Relaxed crystal structures

BaNi5P3 (Cmcm), relaxed in r2SCAN:
{"group": "Cmcm", "cell": {"a": 3.618, "b": 11.861, "c": 11.726}, "sites": [["Ba", "4c", 0, 0.1644, 0.25], ["Ni", "4a", 0, 0, 0], ["Ni", "8f", 0, 0.8038, 0.0631], ["Ni", "8f", 0, 0.4489, 0.145], ["P", "4c", 0, 0.8883, 0.25], ["P", "8f", 0, 0.6192, 0.0317]]}

BaZn3P3 (Pm-3n), relaxed in r2SCAN:
{"group": "Pm-3n", "cell": {"a": 6.692}, "sites": [["Ba", "2a", 0, 0, 0], ["Zn", "6c", 0.25, 0, 0.5], ["P", "6d", 0.25, 0.5, 0]]}

BaCu3P3 (Pm-3n), relaxed in r2SCAN:
{"group": "Pm-3n", "cell": {"a": 6.414}, "sites": [["Ba", "2a", 0, 0, 0], ["Cu", "6c", 0.25, 0, 0.5], ["P", "6d", 0.25, 0.5, 0]]}

Ba2Cu5P7 (P-4m2), relaxed in r2SCAN:
{"group": "P-4m2", "cell": {"a": 6.427, "c": 6.43}, "sites": [["Ba", "2g", 0, 0.5, 0.7443], ["Cu", "1d", 0, 0, 0.5], ["Cu", "4k", 0.2452, 0.5, 0.2416], ["P", "1a", 0, 0, 0], ["P", "4j", 0.2411, 0, 0.7555], ["P", "1b", 0.5, 0.5, 0], ["P", "1c", 0.5, 0.5, 0.5]]}

BaCu2P4 (I4/mmm), relaxed in r2SCAN:
{"group": "I4/mmm", "cell": {"a": 6.621, "c": 6.054}, "sites": [["Ba", "2a", 0, 0, 0], ["Cu", "4d", 0, 0.5, 0.25], ["P", "8j", 0.2609, 0.5, 0]]}

BaCu2P4 (Cmce), relaxed in r2SCAN:
{"group": "Cmce", "cell": {"a": 6.527, "b": 8.971, "c": 9.039}, "sites": [["Ba", "4b", 0.5, 0, 0], ["Cu", "8f", 0, 0.1054, 0.892], ["P", "8f", 0, 0.1485, 0.1417], ["P", "8e", 0.25, 0.2753, 0.25]]}

BaNi2P4 (Cmce), relaxed in r2SCAN:
{"group": "Cmce", "cell": {"a": 6.328, "b": 8.876, "c": 8.796}, "sites": [["Ba", "4b", 0.5, 0, 0], ["Ni", "8f", 0, 0.1, 0.892], ["P", "8f", 0, 0.1412, 0.1355], ["P", "8e", 0.25, 0.2846, 0.25]]}

BaNi2P4 (C2/m), no spin, relaxed in r2SCAN:
{"group": "C2/m", "cell": {"a": 8.945, "b": 6.17, "c": 8.992, "beta": 93.08}, "sites": [["Ba", "4i", 0.2582, 0, 0.7412], ["Ni", "4i", 0.1188, 0, 0.1145], ["Ni", "4h", 0, 0.2198, 0.5], ["P", "4g", 0, 0.2579, 0], ["P", "4i", 0.3623, 0, 0.1167], ["P", "4i", 0.1273, 0, 0.361], ["P", "4i", 0.3831, 0, 0.3825]]}

BaNi3P3 (Pm-3n), relaxed in r2SCAN:
{"group": "Pm-3n", "cell": {"a": 6.238}, "sites": [["Ba", "2a", 0, 0, 0], ["Ni", "6c", 0.25, 0, 0.5], ["P", "6d", 0.25, 0.5, 0]]}
